Relaxed structures from a DFT study of interstitial H at the Σ5 (210)[001] symmetric tilt grain boundary in CsCl-type NiAl

They can include metastable forms and reference structures, such as a clean host or a free molecule. Learned potentials proposed many of the starting structures, and made any amorphous part.

A bicrystal and its third vector (Al88HNi88), relaxed in r2SCAN:
177
Lattice="5.7275 6.4036 0.0034 -5.7275 6.4036 0.0033 0.0002 0.015 28.8635" pbc="T T T"
Al -2.149 4.387 0.74
Al 0.714 4.387 0.743
Al 3.577 4.387 0.74
Al 0.714 10.79 0.743
Ni -3.581 6.167 1.602
Ni -0.718 6.167 1.602
Ni 2.146 6.167 1.605
Ni 5.009 6.167 1.602
Al 0.714 1.71 1.883
Al -2.15 8.114 1.884
Al 0.714 8.115 1.883
Al 3.578 8.114 1.884
Ni -0.717 3.604 2.632
Ni 2.146 3.604 2.635
Ni -0.719 10.008 2.635
Ni 2.147 10.008 2.635
Al -2.149 5.529 3.382
Al 0.714 5.529 3.385
Al 3.577 5.529 3.382
Al 0.714 11.932 3.385
Ni -0.718 1.105 3.915
Ni -3.582 7.509 3.922
Ni -0.718 7.51 3.919
Ni 2.146 7.51 3.919
Al -2.149 2.983 4.572
Al 0.714 2.982 4.576
Al -2.15 9.386 4.576
Al 0.714 9.387 4.575
Ni -3.581 4.881 5.258
Ni -0.717 4.879 5.259
Ni 2.145 4.879 5.262
Ni -0.719 11.285 5.261
Al -5.013 6.823 5.873
Al -2.148 6.823 5.869
Al 0.714 6.823 5.869
Al 3.577 6.823 5.869
Ni -0.718 2.324 6.478
Ni -3.581 8.728 6.485
Ni -0.717 8.729 6.479
Ni 2.145 8.729 6.479
Al -2.149 4.259 7.168
Al 0.714 4.257 7.172
Al 3.577 4.259 7.168
Al 0.714 10.665 7.169
Ni -3.579 6.2 7.803
Ni -0.716 6.198 7.804
Ni 2.144 6.198 7.807
Ni 5.008 6.2 7.803
Al 0.714 1.718 8.428
Al -2.145 8.123 8.426
Al 0.714 8.123 8.427
Al 3.574 8.123 8.426
Ni -0.719 3.651 9.087
Ni 2.147 3.651 9.09
Ni -0.715 10.059 9.085
Ni 2.144 10.06 9.085
Al -2.148 5.557 9.732
Al 0.714 5.555 9.735
Al 3.577 5.557 9.732
Al 0.714 11.965 9.731
Ni -0.728 1.077 10.354
Ni -3.571 7.481 10.361
Ni -0.713 7.474 10.366
Ni 2.142 7.474 10.366
Al -2.155 3.005 10.964
Al 0.714 2.997 10.974
Al -2.143 9.408 10.968
Al 0.714 9.407 10.966
Ni -3.585 4.895 11.685
Ni -0.714 4.886 11.68
Ni 2.143 4.885 11.683
Ni -0.714 11.299 11.688
Al -5.013 6.842 12.261
Al -2.14 6.831 12.294
Al 0.715 6.827 12.304
Al 3.569 6.831 12.294
Ni -0.733 2.354 12.807
Ni -3.566 8.757 12.814
Ni -0.714 8.752 12.808
Ni 2.143 8.752 12.808
Al -2.15 4.175 13.668
Al 0.715 4.161 13.682
Al 3.579 4.175 13.668
Al 0.714 10.56 13.661
Ni -3.565 6.103 14.073
Ni -0.713 6.084 14.082
Ni 2.143 6.084 14.086
Ni 4.994 6.103 14.073
H -5.013 6.811 14.473
Al -0.753 2.05 15.192
Al -0.71 8.423 15.177
Al 2.14 8.423 15.177
Al -3.545 8.454 15.199
Ni -2.137 6.65 16.048
Ni 0.715 6.645 16.043
Ni 3.567 6.65 16.048
Ni -5.013 6.656 16.077
Al -3.571 4.702 16.325
Al -0.717 4.701 16.324
Al 2.147 4.701 16.327
Al -0.727 11.106 16.329
Ni -2.164 2.811 17.081
Ni 0.715 2.806 17.068
Ni -2.134 9.215 17.084
Ni 0.715 9.217 17.071
Al -0.731 0.891 17.831
Al -3.567 7.295 17.838
Al -0.71 7.289 17.83
Al 2.14 7.289 17.83
Ni -2.142 5.309 18.359
Ni 0.715 5.304 18.359
Ni 3.571 5.309 18.359
Ni 0.715 11.728 18.35
Al -0.716 3.43 19.015
Al 2.146 3.43 19.018
Al -0.712 9.843 19.02
Al 2.142 9.843 19.02
Ni 0.715 1.535 19.706
Ni -2.141 7.944 19.708
Ni 0.715 7.944 19.71
Ni 3.57 7.944 19.708
Al -3.579 5.999 20.308
Al -0.715 5.996 20.309
Al 2.144 5.996 20.313
Al 5.008 5.998 20.308
Ni -2.149 4.092 20.922
Ni 0.715 4.09 20.926
Ni 3.578 4.093 20.922
Ni 0.715 10.5 20.924
Al -0.718 2.156 21.611
Al -3.581 8.559 21.617
Al -0.716 8.563 21.618
Al 2.145 8.563 21.618
Ni -2.148 6.619 22.249
Ni 3.577 6.619 22.249
Ni -5.013 6.617 22.251
Ni 0.714 6.619 22.251
Al -3.581 4.698 22.87
Al -0.717 4.697 22.87
Al 2.146 4.697 22.873
Al -0.718 11.101 22.874
Ni -2.149 2.761 23.528
Ni 0.714 2.76 23.531
Ni -2.15 9.165 23.532
Ni 0.714 9.164 23.535
Al -0.717 0.857 24.173
Al -3.581 7.261 24.18
Al -0.718 7.262 24.178
Al 2.147 7.262 24.178
Ni -2.149 5.348 24.809
Ni 0.714 5.348 24.812
Ni 3.577 5.348 24.809
Ni 0.714 11.751 24.812
Al -0.717 3.416 25.405
Al 2.146 3.416 25.409
Al -0.718 9.82 25.41
Al 2.147 9.82 25.41
Ni 0.714 1.527 26.123
Ni -2.15 7.931 26.123
Ni 0.714 7.931 26.123
Ni 3.579 7.931 26.123
Al -3.581 5.987 26.741
Al -0.717 5.988 26.741
Al 2.146 5.988 26.745
Al 5.01 5.987 26.741
Ni -2.148 4.062 27.244
Ni 0.714 4.063 27.247
Ni 3.577 4.062 27.244
Ni 0.714 10.466 27.247
Al -0.717 2.246 28.112
Al -3.582 8.649 28.119
Al -0.718 8.65 28.115
Al 2.146 8.65 28.115
Ni -5.013 6.739 28.521
Ni -2.15 6.74 28.517
Ni 0.714 6.74 28.517
Ni 3.578 6.74 28.517

A bicrystal and its third vector (Al44HNi44), relaxed in r2SCAN:
89
Lattice="5.7275 0 0 2.8638 6.4036 0.0062 -0.0001 0.0279 28.8863" pbc="T T T"
Al 3.579 4.393 0.746
Al 6.443 4.393 0.746
Ni 5.012 6.171 1.609
Ni 7.874 6.172 1.609
Al 3.579 1.716 1.886
Al 6.443 1.715 1.887
Ni 2.147 3.608 2.637
Ni 5.011 3.608 2.637
Al 3.579 5.533 3.388
Al 6.443 5.533 3.389
Ni 2.148 1.111 3.922
Ni 5.011 1.111 3.922
Al 3.579 2.987 4.577
Al 6.443 2.987 4.577
Ni 5.011 4.883 5.264
Ni 7.875 4.883 5.264
Al 0.715 0.422 5.871
Al 3.579 0.422 5.872
Ni 2.147 2.327 6.48
Ni 5.011 2.327 6.48
Al 3.579 4.262 7.173
Al 6.443 4.262 7.172
Ni 5.011 6.201 7.809
Ni 7.875 6.201 7.809
Al 3.579 1.723 8.425
Al 6.443 1.723 8.426
Ni 2.146 3.657 9.09
Ni 5.012 3.657 9.09
Al 3.579 5.562 9.736
Al 6.443 5.562 9.738
Ni 2.149 1.084 10.358
Ni 5.009 1.084 10.358
Al 3.579 3.009 10.971
Al 6.443 3.009 10.979
Ni 5.01 4.897 11.695
Ni 7.876 4.897 11.695
Al 0.715 0.434 12.266
Al 3.579 0.436 12.282
Ni 2.153 2.352 12.819
Ni 5.005 2.352 12.819
Al 3.579 4.177 13.658
Al 6.443 4.161 13.684
Ni 5.039 6.114 14.091
Ni 7.847 6.113 14.092
H 0.715 0.398 14.481
Al 2.172 2.079 15.213
Al 4.985 2.079 15.213
Ni 0.715 0.282 16.09
Ni 3.579 0.285 16.079
Al 2.137 4.736 16.354
Al 5.021 4.736 16.354
Ni 6.442 2.839 17.093
Ni 3.579 2.853 17.109
Al 2.154 0.928 17.862
Al 5.004 0.928 17.862
Ni 6.442 5.346 18.388
Ni 3.579 5.355 18.373
Al 2.146 3.474 19.043
Al 5.012 3.474 19.043
Ni 0.715 1.578 19.734
Ni 3.579 1.583 19.739
Al 5.01 6.037 20.336
Al 7.875 6.037 20.336
Ni 3.579 4.133 20.949
Ni 6.443 4.133 20.948
Al 2.146 2.196 21.642
Al 5.011 2.196 21.642
Ni 0.715 0.251 22.273
Ni 3.579 0.252 22.274
Al 2.147 4.734 22.899
Al 5.01 4.734 22.899
Ni 3.579 2.795 23.56
Ni 6.443 2.796 23.557
Al 2.147 0.893 24.203
Al 5.011 0.893 24.203
Ni 3.579 5.383 24.838
Ni 6.443 5.384 24.838
Al 2.147 3.451 25.434
Al 5.011 3.451 25.434
Ni 0.715 1.562 26.149
Ni 3.579 1.562 26.149
Al 5.011 6.022 26.77
Al 7.874 6.022 26.77
Ni 3.579 4.097 27.272
Ni 6.442 4.097 27.272
Al 2.147 2.28 28.14
Al 5.011 2.28 28.14
Ni 0.715 0.37 28.544
Ni 3.578 0.37 28.543
